Relaxed structures from a DFT study of a Ga dangling bond (backed by three N) near the interface of Si3N4 on the polar faces of GaN

They can include metastable forms and reference structures, such as a clean host or a free molecule. Learned potentials proposed many of the starting structures, and made any amorphous part.

A reaction's end (Ga75H21N146Si50), relaxed in r2SCAN:
292
Lattice="11.4786 0 0 -0.4415 11.4701 0 -0.2932 -0.2245 23.9293" pbc="T T T"
H 7.245 10.301 0.023
N 10.16 1.232 0.446
N 0.033 6.629 0.546
N 9.184 4.405 0.688
N 1.686 0.433 0.842
N 6.993 1.966 0.798
N 3.839 2.714 0.841
N 0.762 3.567 0.839
N 6.132 4.981 0.766
N 2.167 8.857 0.832
N 10.539 9.636 0.784
N 4.303 11.091 0.783
N 3.058 5.777 0.865
N 8.304 7.356 0.928
N 5.265 8.079 0.895
N 7.418 10.404 1.012
Ga 8.738 2.499 1.253
Ga 10.135 7.84 1.349
Ga 9.233 10.973 1.318
Ga 6.529 0.274 1.449
Ga 0.403 1.679 1.36
Ga 5.692 3.172 1.41
Ga 10.951 4.875 1.421
Ga 4.752 6.262 1.415
Ga 1.784 7.03 1.366
Ga 0.842 10.183 1.387
Ga 3.372 0.902 1.456
Ga 2.584 4.086 1.466
Ga 7.846 5.561 1.462
Ga 3.917 9.339 1.493
Ga 6.999 8.615 1.56
N 0.356 1.742 3.338
N 8.796 2.505 3.271
N 10.967 4.833 3.341
N 10.106 7.847 3.311
N 9.22 10.938 3.298
N 6.533 0.197 3.402
N 3.474 0.949 3.406
N 5.654 3.261 3.37
N 2.57 4.003 3.408
N 7.875 5.55 3.381
N 4.815 6.317 3.385
N 1.693 7.09 3.352
N 3.909 9.365 3.412
N 0.815 10.124 3.361
N 7.002 8.613 3.464
Ga 1.681 0.451 3.989
Ga 10.092 1.238 3.993
Ga 7.012 1.997 3.961
Ga 3.901 2.735 4.029
Ga 0.803 3.51 3.999
Ga 9.211 4.268 3.983
Ga 6.102 5.03 4.021
Ga 3.024 5.807 3.984
Ga -0.052 6.603 4.017
Ga 8.352 7.336 4.017
Ga 2.122 8.863 4.022
Ga 10.531 9.647 3.976
Ga 7.456 10.428 4.008
Ga 5.229 8.084 4.058
Ga 4.344 11.158 4.057
N 7.007 1.988 5.932
N 9.215 4.275 5.935
N 3.022 5.806 5.949
N 10.528 9.648 5.936
N 1.687 0.458 5.962
N 10.093 1.224 5.957
N 3.902 2.744 5.979
N 0.809 3.511 5.955
N 6.115 5.033 5.963
N -0.066 6.583 5.964
N 8.343 7.345 5.958
N 5.226 8.096 5.992
N 2.13 8.876 5.971
N 7.454 10.415 5.959
N 4.343 11.16 6
Ga 6.56 0.209 6.6
Ga 3.446 0.966 6.623
Ga 0.38 1.732 6.625
Ga 8.763 2.493 6.587
Ga 5.673 3.244 6.594
Ga 2.576 4.024 6.601
Ga 10.98 4.789 6.592
Ga 7.884 5.553 6.565
Ga 4.784 6.3 6.601
Ga 1.712 7.086 6.595
Ga 10.103 7.879 6.602
Ga 7.004 8.625 6.578
Ga 3.894 9.372 6.613
Ga 0.809 10.152 6.622
Ga 9.216 10.912 6.611
N 8.759 2.497 8.54
N 5.667 3.237 8.545
N 10.993 4.791 8.544
N 7.88 5.566 8.502
N 4.788 6.289 8.548
N 1.718 7.089 8.537
N 6.997 8.628 8.521
N 6.548 0.195 8.562
N 3.445 0.968 8.578
N 0.389 1.728 8.598
N 2.577 4.019 8.56
N 10.11 7.905 8.552
N 3.892 9.357 8.552
N 0.817 10.149 8.593
N 9.215 10.91 8.571
Ga 9.205 4.301 9.13
Ga -0.054 6.602 9.14
Ga 8.335 7.355 9.122
Ga 5.234 8.083 9.142
Ga 10.086 1.228 9.197
Ga 6.993 1.979 9.19
Ga 3.897 2.751 9.218
Ga 0.833 3.515 9.244
Ga 6.129 5.018 9.159
Ga 3.013 5.801 9.201
Ga 2.134 8.86 9.224
Ga 7.444 10.398 9.189
Ga 4.318 11.142 9.177
Ga 1.707 0.443 9.285
Ga 10.546 9.68 9.286
N 8.346 7.377 11.037
N 10.064 1.243 11.137
N 9.198 4.341 11.054
N 6.142 4.985 11.11
N 3.006 5.802 11.146
N -0.059 6.635 11.06
N 5.246 8.047 11.078
N 4.277 11.094 11.114
N 6.994 1.961 11.158
N 3.896 2.757 11.173
N 0.828 3.527 11.241
N 2.146 8.833 11.181
N 7.43 10.394 11.157
N 1.718 0.429 11.269
N 10.555 9.743 11.319
Ga 6.477 0.155 11.716
Ga 8.774 2.564 11.7
Ga 10.961 4.868 11.655
Ga 7.872 5.623 11.717
Ga 4.798 6.252 11.707
Ga 10.093 7.898 11.734
Ga 6.999 8.587 11.705
Ga 5.669 3.218 11.777
Ga 1.676 7.051 11.818
Ga 3.933 9.283 11.752
Ga 3.491 0.965 11.865
Ga 0.351 1.712 11.855
Ga 2.604 4.053 11.926
Ga 9.127 11 11.869
Ga 0.93 10.104 12.012
H 3.77 1.12 13.446
H 0.207 1.519 13.393
N 6.103 -0.013 13.548
N 8.947 2.948 13.552
N 10.795 5.198 13.588
N 8.083 5.774 13.634
N 5.013 6.099 13.603
N 9.998 7.818 13.631
N 6.984 8.279 13.594
N 1.403 7.123 13.741
N 4.06 8.678 13.745
N 2.952 4.27 13.8
N 9.027 -0.012 13.934
N 5.58 3.13 13.865
H -0.013 4.534 14.005
N 1.568 9.811 13.961
H 6.552 3.378 14.088
Si 9.151 4.57 14.083
H 4.265 9.615 14.126
Si 8.402 7.417 14.151
Si 5.497 7.606 14.196
Si -0.217 6.834 14.267
Si 4.558 4.644 14.357
H 0.447 2.655 14.453
Si 2.385 8.332 14.483
H 9.325 10.961 14.482
Si 5.595 1.32 14.573
Si 6.96 11.166 14.619
Si 8.835 1.709 14.711
N 0.551 3.394 15.153
N 7.255 1.366 15.277
Si 2.175 3.899 15.268
Si 0.894 10.592 15.255
N 1.52 0.799 15.507
N 10.67 10.637 15.68
N 3.368 2.73 15.849
N 9.204 4.323 15.75
N 4.655 0.448 15.904
N 10.096 1.83 15.911
N 5.694 7.642 15.908
N 8.47 7.853 15.858
N 6.591 10.166 15.929
N -0.386 6.784 16.017
N 4.711 4.824 16.088
Si 10.614 3.454 16.175
N 2.805 8.035 16.172
Si -0.104 0.798 16.283
Si 3.02 1.168 16.281
H 9.045 5.113 16.362
N 1.954 5.248 16.398
Si 7.039 8.58 16.444
Si 9.806 7.579 16.9
Si 4.376 7.92 16.903
N 1.29 10.021 16.898
Si 5.272 10.856 16.92
Si 4.539 3.332 16.982
H 6.423 2.051 17.065
Si 3.449 5.385 17.204
Si 0.502 5.746 17.155
Si -0.363 10.191 17.301
N 4.249 9.569 17.533
N 11.074 4.202 17.615
Si 2.512 9.16 17.605
N 5.696 2.351 17.721
H 6.812 6.038 17.841
N 2.594 1.343 17.93
N 10.304 8.909 17.944
N -0.144 0.309 18.006
N 9.398 6.428 18.091
N 4.066 6.689 18.103
N 6.856 0.112 18.175
N 3.497 3.993 18.199
N 7.087 8.759 18.157
H 2.049 0.602 18.343
N 0.607 6.74 18.591
H 8.744 2.13 18.653
Si 7.928 5.983 18.798
Si 2.672 2.723 18.938
Si 7.373 10.352 18.884
N 9.644 2.197 19.123
Si 10.063 3.878 19.054
Si 5.916 1.266 19.153
N 8.356 4.418 19.339
N 2.109 8.843 19.34
Si 10.363 0.677 19.422
Si 10.568 6.504 19.375
N 8.98 10.664 19.508
Si 10.112 9.288 19.648
Si 6.504 8.117 19.723
Si 4.279 6.269 19.827
Si 1.607 7.261 19.945
N 4.979 -0.073 19.955
N 1.298 3.019 19.966
N 3.812 2.293 20.125
N 10.929 4.969 20.079
N 5.429 4.894 20.17
N 2.567 5.852 20.275
N 7.5 6.853 20.252
N 9.902 7.763 20.322
N 4.896 7.916 20.276
N 6.641 9.747 20.321
N 6.401 2.466 20.371
Si 7.117 4.029 20.44
N 2.143 0.312 20.512
Si 1.126 4.646 20.615
N -0.027 9.882 20.602
Si 1.719 10.057 20.587
Si 3.777 0.734 20.799
Si 4.896 3.361 20.758
Si 4.782 9.729 20.807
N 10.989 0.93 21.139
Si 1.131 1.591 21.057
H -0.387 10.695 21.118
Si 8.696 7.366 21.474
H 0.166 8.226 21.525
N 0.707 7.362 21.566
N 3.139 9.87 21.681
Si 7.262 10.089 21.921
N 8.364 0.28 22.15
N 7.364 4.296 22.178
N 0.775 4.824 22.325
N 8.208 8.741 22.324
N 4.518 3.632 22.416
N 9.548 6.021 22.367
N 5.531 10.141 22.409
H 7.563 0.819 22.502
N 4.079 0.934 22.476
Si 9.804 1.255 22.502
N 1.676 2.296 22.54
N 10.121 3.03 22.523
H 5.495 6.116 22.566
Si -0.161 6.233 22.653
Si 8.97 4.392 22.841
Si 5.787 4.719 22.945
Si 3.429 2.401 23.049
Si 0.381 3.348 23.046
Si 4.052 10.822 22.963
H 1.932 8.631 23.739
H 10.174 9.396 23.692
H 7.956 7.285 23.847
H 5.011 7.91 23.804

A reaction's end (Ga75H21N146Si50), relaxed in r2SCAN:
292
Lattice="11.4786 0 0 -0.4415 11.4701 0 -0.2932 -0.2245 23.9293" pbc="T T T"
H 7.256 10.299 0.024
N 10.161 1.23 0.447
N 0.034 6.63 0.543
N 9.182 4.404 0.686
N 1.688 0.433 0.834
N 6.994 1.965 0.791
N 3.84 2.714 0.838
N 0.763 3.567 0.837
N 6.131 4.979 0.761
N 2.17 8.857 0.832
N 10.542 9.636 0.785
N 4.303 11.092 0.782
N 3.059 5.777 0.856
N 8.306 7.356 0.929
N 5.267 8.079 0.894
N 7.421 10.404 1.014
Ga 8.736 2.5 1.26
Ga 9.236 10.971 1.326
Ga 0.407 1.678 1.364
Ga 5.695 3.17 1.413
Ga 10.95 4.874 1.423
Ga 4.752 6.262 1.416
Ga 1.787 7.03 1.368
Ga 10.137 7.841 1.353
Ga 0.845 10.184 1.39
Ga 6.532 0.274 1.452
Ga 3.372 0.902 1.46
Ga 2.586 4.089 1.467
Ga 7.845 5.561 1.463
Ga 3.919 9.338 1.496
Ga 7 8.615 1.564
N 0.36 1.743 3.336
N 8.8 2.506 3.27
N 10.97 4.834 3.339
N 1.697 7.091 3.35
N 10.11 7.849 3.311
N 9.225 10.94 3.3
N 6.538 0.199 3.402
N 3.478 0.95 3.405
N 5.659 3.261 3.369
N 2.575 4.005 3.406
N 7.878 5.551 3.38
N 4.818 6.318 3.383
N 3.914 9.366 3.412
N 0.819 10.126 3.361
N 7.006 8.615 3.465
Ga 1.686 0.452 3.995
Ga 10.097 1.24 3.997
Ga 7.017 1.998 3.968
Ga 3.905 2.737 4.032
Ga 0.808 3.511 4.002
Ga 9.214 4.269 3.988
Ga 6.105 5.031 4.025
Ga 3.028 5.809 3.989
Ga -0.047 6.603 4.019
Ga 8.356 7.336 4.02
Ga 2.125 8.864 4.025
Ga 10.536 9.649 3.982
Ga 7.462 10.43 4.013
Ga 5.233 8.085 4.061
Ga 4.348 11.16 4.06
N 7.017 1.991 5.935
N 9.221 4.276 5.935
N 3.027 5.808 5.949
N 10.535 9.652 5.938
N 1.694 0.461 5.961
N 10.101 1.228 5.955
N 3.909 2.747 5.978
N 0.816 3.513 5.952
N 6.121 5.035 5.963
N -0.06 6.585 5.962
N 8.35 7.346 5.958
N 5.233 8.098 5.992
N 2.136 8.878 5.97
N 7.463 10.418 5.962
N 4.35 11.163 6
Ga 6.568 0.212 6.604
Ga 3.451 0.97 6.626
Ga 0.387 1.736 6.634
Ga 8.774 2.494 6.599
Ga 5.681 3.246 6.598
Ga 2.581 4.025 6.607
Ga 10.987 4.79 6.598
Ga 7.892 5.555 6.568
Ga 4.789 6.302 6.604
Ga 1.718 7.088 6.598
Ga 10.11 7.88 6.604
Ga 7.012 8.628 6.58
Ga 3.9 9.374 6.615
Ga 0.816 10.156 6.627
Ga 9.226 10.92 6.62
N 8.776 2.498 8.549
N 5.679 3.24 8.548
N 11 4.792 8.543
N 7.889 5.57 8.503
N 4.795 6.294 8.549
N 1.724 7.092 8.538
N 7.006 8.633 8.521
N 6.558 0.199 8.563
N 3.455 0.974 8.577
N 0.403 1.733 8.594
N 2.586 4.021 8.559
N 10.117 7.906 8.55
N 3.9 9.36 8.553
N 0.826 10.155 8.594
N 9.229 10.923 8.578
Ga 9.216 4.304 9.134
Ga -0.048 6.6 9.143
Ga 8.343 7.359 9.123
Ga 5.243 8.087 9.142
Ga 10.119 1.24 9.241
Ga 7.01 1.982 9.196
Ga 3.905 2.756 9.216
Ga 6.138 5.022 9.157
Ga 3.018 5.8 9.203
Ga 2.139 8.864 9.224
Ga 7.46 10.404 9.188
Ga 4.326 11.148 9.171
Ga 1.71 0.456 9.307
Ga 0.84 3.509 9.272
Ga 10.555 9.683 9.279
N 8.351 7.384 11.039
N 9.204 4.348 11.058
N 6.151 4.994 11.107
N 3.018 5.806 11.148
N -0.057 6.644 11.063
N 5.256 8.053 11.08
N 4.297 11.096 11.109
N 10.102 1.26 11.175
N 7.005 1.963 11.165
N 3.909 2.765 11.179
N 0.835 3.544 11.236
N 2.154 8.83 11.184
N 7.45 10.396 11.155
N 1.749 0.424 11.274
N 10.562 9.741 11.308
Ga 10.978 4.861 11.647
Ga 6.498 0.152 11.706
Ga 8.802 2.563 11.698
Ga 7.881 5.628 11.711
Ga 4.804 6.255 11.7
Ga 10.099 7.904 11.729
Ga 7.008 8.596 11.704
Ga 3.939 9.287 11.742
Ga 3.507 0.97 11.825
Ga 5.683 3.227 11.772
Ga 1.681 7.048 11.812
Ga 9.154 11.022 11.85
Ga 2.585 4.049 11.916
Ga 0.929 10.121 11.974
Ga 0.398 1.708 12.193
N 6.083 -0.066 13.53
H 3.918 1.162 13.468
N 8.91 2.965 13.558
N 10.784 5.207 13.589
N 8.079 5.792 13.633
N 5.007 6.101 13.602
N 10.002 7.834 13.635
N 6.982 8.29 13.6
N 1.405 7.114 13.744
N 4.056 8.671 13.749
N 2.938 4.269 13.802
N 8.993 -0.001 13.937
N 5.567 3.142 13.852
H -0.019 4.55 13.996
N 1.563 9.796 13.966
H 6.536 3.373 14.1
Si 9.137 4.582 14.081
Si 8.403 7.43 14.147
H 4.264 9.612 14.12
Si 5.496 7.605 14.192
H 0.372 2.742 14.333
Si 4.548 4.643 14.341
Si -0.221 6.837 14.261
H 1.409 1.238 14.509
Si 5.519 1.292 14.497
Si 2.389 8.319 14.477
H 9.29 10.964 14.46
Si 6.931 11.161 14.612
Si 8.776 1.714 14.691
N 7.194 1.362 15.243
N 0.527 3.371 15.158
Si 2.151 3.902 15.259
Si 0.863 10.523 15.257
N 1.517 0.79 15.448
N 10.663 10.625 15.713
N 3.333 2.706 15.843
N 9.189 4.341 15.751
N 4.64 0.412 15.902
N 10.028 1.836 15.919
N 5.687 7.636 15.909
N 8.472 7.863 15.861
N 6.585 10.162 15.933
N -0.386 6.792 16.019
N 4.691 4.81 16.078
Si 10.589 3.458 16.169
N 2.787 8.052 16.183
Si -0.229 0.78 16.318
Si 3.068 1.142 16.309
H 9.046 5.135 16.359
N 1.941 5.243 16.398
Si 7.034 8.577 16.443
Si 9.807 7.583 16.901
Si 4.37 7.913 16.904
N 1.321 10.11 16.909
Si 5.277 10.846 16.922
H 6.388 2.025 17.032
Si 4.523 3.322 16.965
Si 3.439 5.377 17.198
Si 0.489 5.742 17.153
Si -0.341 10.199 17.341
N 4.255 9.562 17.543
N 11.059 4.195 17.614
Si 2.521 9.174 17.604
N 5.672 2.33 17.7
H 6.807 6.043 17.836
N 2.558 1.328 17.919
N -0.167 0.322 18.013
N 10.332 8.907 17.958
N 9.394 6.436 18.093
N 4.056 6.68 18.098
N 6.855 0.111 18.174
N 3.483 3.98 18.186
N 7.088 8.757 18.157
H 2.116 0.561 18.4
N 0.601 6.732 18.591
H 8.726 2.129 18.665
Si 7.922 5.986 18.794
Si 2.658 2.718 18.932
Si 7.368 10.348 18.884
Si 5.906 1.264 19.144
N 9.626 2.196 19.133
Si 10.05 3.878 19.054
N 8.347 4.419 19.331
N 2.093 8.847 19.328
Si 10.563 6.501 19.378
Si 10.342 0.683 19.452
N 8.977 10.661 19.509
Si 6.499 8.115 19.723
Si 10.107 9.284 19.661
Si 4.273 6.265 19.824
N 4.969 -0.078 19.945
Si 1.601 7.257 19.939
N 1.29 3.015 19.963
N 3.808 2.283 20.106
N 10.92 4.965 20.078
N 5.421 4.89 20.158
N 2.562 5.849 20.27
N 7.494 6.85 20.251
N 9.895 7.76 20.326
N 4.889 7.913 20.27
N 6.636 9.745 20.321
N 6.393 2.465 20.356
Si 7.11 4.029 20.435
N 2.137 0.31 20.504
Si 1.118 4.644 20.614
N -0.032 9.884 20.606
Si 1.715 10.054 20.59
Si 4.887 3.357 20.747
Si 3.773 0.728 20.797
Si 4.777 9.728 20.805
N 10.985 0.928 21.145
Si 1.127 1.591 21.059
H -0.39 10.694 21.128
Si 8.689 7.361 21.478
H 0.162 8.222 21.523
N 0.704 7.359 21.559
N 3.133 9.869 21.676
Si 7.255 10.088 21.922
N 8.36 0.279 22.15
N 7.361 4.291 22.171
N 0.771 4.822 22.321
N 8.201 8.74 22.321
N 4.513 3.627 22.405
N 9.544 6.018 22.365
N 5.524 10.14 22.404
H 7.56 0.817 22.509
N 4.074 0.932 22.47
Si 9.797 1.254 22.519
N 1.674 2.295 22.537
N 10.119 3.027 22.522
H 5.491 6.109 22.556
Si -0.163 6.231 22.655
Si 8.966 4.388 22.841
Si 5.783 4.713 22.943
Si 3.427 2.399 23.05
Si 0.379 3.347 23.048
Si 4.048 10.822 22.965
H 1.935 8.631 23.739
H 10.178 9.398 23.693
H 7.958 7.285 23.848
H 5.013 7.909 23.804

A reaction's end (Ga75H21N146Si50), relaxed in HSE06:
292
Lattice="11.4786 0 0 -0.4415 11.4701 0 -0.2932 -0.2245 23.9293" pbc="T T T"
H 7.249 10.296 0.025
N 10.163 1.232 0.446
N 0.031 6.63 0.54
N 9.185 4.405 0.685
N 6.996 1.965 0.817
N 3.841 2.714 0.838
N 0.764 3.567 0.835
N 6.133 4.981 0.763
N 2.167 8.858 0.839
N 10.54 9.636 0.793
N 4.305 11.088 0.777
N 1.687 0.433 0.862
N 3.057 5.777 0.885
N 8.307 7.358 0.93
N 5.267 8.079 0.902
N 7.419 10.402 1.012
Ga 8.741 2.5 1.254
Ga 9.232 10.972 1.322
Ga 0.405 1.682 1.362
Ga 5.693 3.173 1.41
Ga 10.953 4.875 1.415
Ga 4.755 6.261 1.419
Ga 1.781 7.03 1.369
Ga 10.136 7.84 1.353
Ga 0.842 10.183 1.397
Ga 6.531 0.27 1.451
Ga 3.378 0.902 1.455
Ga 2.584 4.083 1.467
Ga 7.847 5.562 1.458
Ga 3.918 9.338 1.496
Ga 7.001 8.614 1.566
N 0.355 1.743 3.34
N 8.799 2.505 3.273
N 10.968 4.833 3.337
N 10.107 7.846 3.316
N 9.22 10.938 3.302
N 6.534 0.195 3.404
N 3.477 0.947 3.406
N 5.654 3.261 3.371
N 2.57 4 3.41
N 7.876 5.549 3.38
N 4.817 6.316 3.389
N 1.691 7.09 3.355
N 3.91 9.364 3.415
N 0.815 10.123 3.369
N 7.004 8.612 3.469
Ga 1.683 0.452 3.987
Ga 10.092 1.237 3.995
Ga 7.013 1.996 3.958
Ga 3.902 2.734 4.03
Ga 0.803 3.51 3.999
Ga 9.212 4.268 3.983
Ga 6.104 5.029 4.023
Ga 3.025 5.806 3.981
Ga -0.052 6.601 4.019
Ga 8.352 7.334 4.02
Ga 2.123 8.861 4.025
Ga 10.531 9.646 3.98
Ga 7.457 10.427 4.011
Ga 5.23 8.083 4.061
Ga 4.345 11.157 4.059
N 7.008 1.986 5.931
N 9.216 4.274 5.935
N 3.022 5.804 5.948
N 10.528 9.646 5.94
N 1.688 0.457 5.961
N 10.093 1.222 5.958
N 3.903 2.742 5.98
N 0.809 3.51 5.955
N 6.116 5.032 5.964
N -0.066 6.581 5.965
N 8.344 7.343 5.961
N 5.227 8.095 5.995
N 2.131 8.874 5.973
N 7.455 10.413 5.963
N 4.344 11.158 6.002
Ga 6.56 0.208 6.601
Ga 3.447 0.964 6.623
Ga 0.38 1.731 6.623
Ga 8.763 2.492 6.586
Ga 5.674 3.242 6.593
Ga 2.577 4.023 6.6
Ga 10.98 4.788 6.593
Ga 7.885 5.551 6.567
Ga 4.784 6.298 6.601
Ga 1.713 7.083 6.595
Ga 10.103 7.876 6.604
Ga 7.004 8.624 6.58
Ga 3.895 9.37 6.615
Ga 0.809 10.15 6.621
Ga 9.216 10.91 6.613
N 8.759 2.496 8.539
N 5.668 3.236 8.545
N 10.992 4.789 8.545
N 7.88 5.564 8.504
N 4.788 6.287 8.548
N 1.717 7.086 8.538
N 6.997 8.626 8.524
N 6.549 0.193 8.563
N 3.447 0.964 8.578
N 0.389 1.727 8.597
N 2.578 4.018 8.559
N 10.109 7.902 8.554
N 3.893 9.355 8.554
N 0.816 10.146 8.592
N 9.214 10.907 8.574
Ga 9.205 4.299 9.13
Ga -0.054 6.599 9.141
Ga 8.334 7.352 9.124
Ga 5.234 8.08 9.143
Ga 10.087 1.227 9.195
Ga 6.993 1.978 9.189
Ga 3.897 2.749 9.216
Ga 0.834 3.513 9.241
Ga 6.128 5.015 9.159
Ga 3.014 5.798 9.201
Ga 2.134 8.857 9.222
Ga 7.443 10.396 9.191
Ga 4.32 11.139 9.178
Ga 1.707 0.44 9.281
Ga 10.546 9.677 9.285
N 8.344 7.374 11.039
N 10.063 1.241 11.135
N 9.2 4.337 11.055
N 6.142 4.981 11.11
N 3.006 5.801 11.147
N -0.06 6.632 11.061
N 5.246 8.042 11.08
N 4.281 11.088 11.115
N 6.993 1.96 11.157
N 3.896 2.755 11.172
N 0.83 3.527 11.237
N 2.145 8.83 11.18
N 7.429 10.391 11.162
N 1.717 0.424 11.261
N 10.553 9.739 11.319
Ga 6.477 0.155 11.719
Ga 8.774 2.562 11.699
Ga 10.961 4.865 11.654
Ga 7.872 5.619 11.718
Ga 4.798 6.246 11.709
Ga 10.09 7.893 11.735
Ga 6.998 8.582 11.707
Ga 3.931 9.277 11.749
Ga 0.353 1.711 11.845
Ga 5.667 3.214 11.776
Ga 1.674 7.05 11.819
Ga 3.49 0.959 11.86
Ga 2.606 4.051 11.924
Ga 9.128 10.999 11.864
Ga 0.929 10.102 12.008
H 3.742 1.109 13.444
H 0.213 1.518 13.389
N 6.109 0.009 13.554
N 8.948 2.946 13.551
N 10.798 5.193 13.588
N 8.086 5.767 13.633
N 5.016 6.088 13.605
N 9.993 7.809 13.632
N 6.981 8.268 13.597
N 1.396 7.127 13.742
N 4.056 8.669 13.744
N 2.949 4.272 13.802
N 9.027 -0.004 13.941
N 5.576 3.124 13.874
H -0.014 4.531 14.01
N 1.566 9.81 13.962
H 6.546 3.378 14.093
Si 9.157 4.567 14.08
H 4.264 9.602 14.128
Si 8.399 7.407 14.152
Si 5.494 7.597 14.196
Si -0.222 6.83 14.266
Si 4.552 4.637 14.362
H 0.457 2.652 14.466
Si 2.381 8.333 14.483
H 9.324 10.972 14.489
Si 5.61 1.334 14.587
Si 6.962 11.178 14.625
Si 8.843 1.713 14.716
N 0.558 3.394 15.16
N 7.264 1.372 15.29
Si 2.178 3.907 15.274
Si 0.9 10.593 15.257
N 1.527 0.799 15.513
N 9.21 4.319 15.745
N 10.677 10.644 15.68
N 3.369 2.738 15.85
N 4.662 0.463 15.905
N 10.107 1.833 15.909
N 5.692 7.643 15.906
N 8.466 7.849 15.859
N 6.59 10.17 15.928
N -0.392 6.78 16.015
N 4.701 4.826 16.093
Si 10.619 3.456 16.173
N 2.805 8.037 16.172
Si -0.094 0.8 16.284
Si 3.026 1.176 16.282
H 9.048 5.105 16.359
N 1.949 5.25 16.406
Si 7.036 8.583 16.438
Si 9.804 7.577 16.899
Si 4.377 7.924 16.902
N 1.289 10.021 16.896
Si 5.274 10.862 16.919
Si 4.532 3.336 16.986
H 6.412 2.045 17.068
Si 3.443 5.39 17.207
Si 0.491 5.747 17.156
Si -0.362 10.193 17.3
N 4.246 9.574 17.523
N 11.069 4.21 17.615
Si 2.512 9.159 17.599
N 5.686 2.348 17.721
H 6.812 6.047 17.846
N 2.592 1.353 17.927
N 10.302 8.909 17.937
N -0.141 0.31 18.005
N 9.402 6.427 18.092
N 4.063 6.695 18.103
N 6.844 0.116 18.175
N 3.499 3.999 18.206
N 7.084 8.765 18.153
H 2.045 0.613 18.338
N 0.604 6.744 18.588
H 8.74 2.14 18.686
Si 7.931 5.988 18.8
Si 2.678 2.724 18.942
Si 7.368 10.357 18.878
N 9.655 2.205 19.121
Si 10.065 3.887 19.052
Si 5.901 1.273 19.154
N 8.359 4.424 19.343
N 2.112 8.842 19.333
Si 10.368 0.681 19.421
Si 10.569 6.51 19.377
N 8.979 10.67 19.497
Si 10.109 9.294 19.637
Si 6.504 8.121 19.718
Si 4.278 6.273 19.823
Si 1.604 7.262 19.936
N 4.981 -0.073 19.955
N 1.307 3.027 19.97
N 3.823 2.285 20.12
N 10.934 4.975 20.077
N 5.429 4.899 20.179
N 7.5 6.856 20.25
N 2.565 5.858 20.271
N 9.897 7.771 20.318
N 4.897 7.921 20.269
N 6.642 9.75 20.316
N 6.401 2.476 20.364
Si 7.113 4.043 20.439
N 2.142 0.316 20.505
Si 1.129 4.655 20.613
N -0.024 9.887 20.584
Si 1.721 10.06 20.574
Si 3.776 0.725 20.802
Si 4.899 3.359 20.758
Si 4.785 9.736 20.801
N 10.994 0.932 21.139
Si 1.135 1.598 21.054
H -0.381 10.698 21.101
N 0.696 7.358 21.548
Si 8.693 7.369 21.47
H 0.151 8.217 21.497
N 3.143 9.884 21.667
Si 7.265 10.088 21.914
N 8.374 0.274 22.153
N 7.365 4.298 22.176
N 0.775 4.826 22.322
N 8.2 8.738 22.322
N 4.52 3.627 22.415
N 9.546 6.022 22.361
N 5.533 10.144 22.4
H 7.571 0.817 22.488
N 4.075 0.933 22.476
Si 9.81 1.253 22.506
N 1.678 2.298 22.539
N 10.123 3.028 22.526
H 5.489 6.112 22.564
Si -0.167 6.231 22.643
Si 8.971 4.392 22.839
Si 5.788 4.716 22.941
Si 3.429 2.401 23.046
Si 0.381 3.349 23.043
Si 4.056 10.824 22.956
H 1.929 8.635 23.749
H 10.177 9.396 23.703
H 5.014 7.908 23.814
H 7.963 7.292 23.851
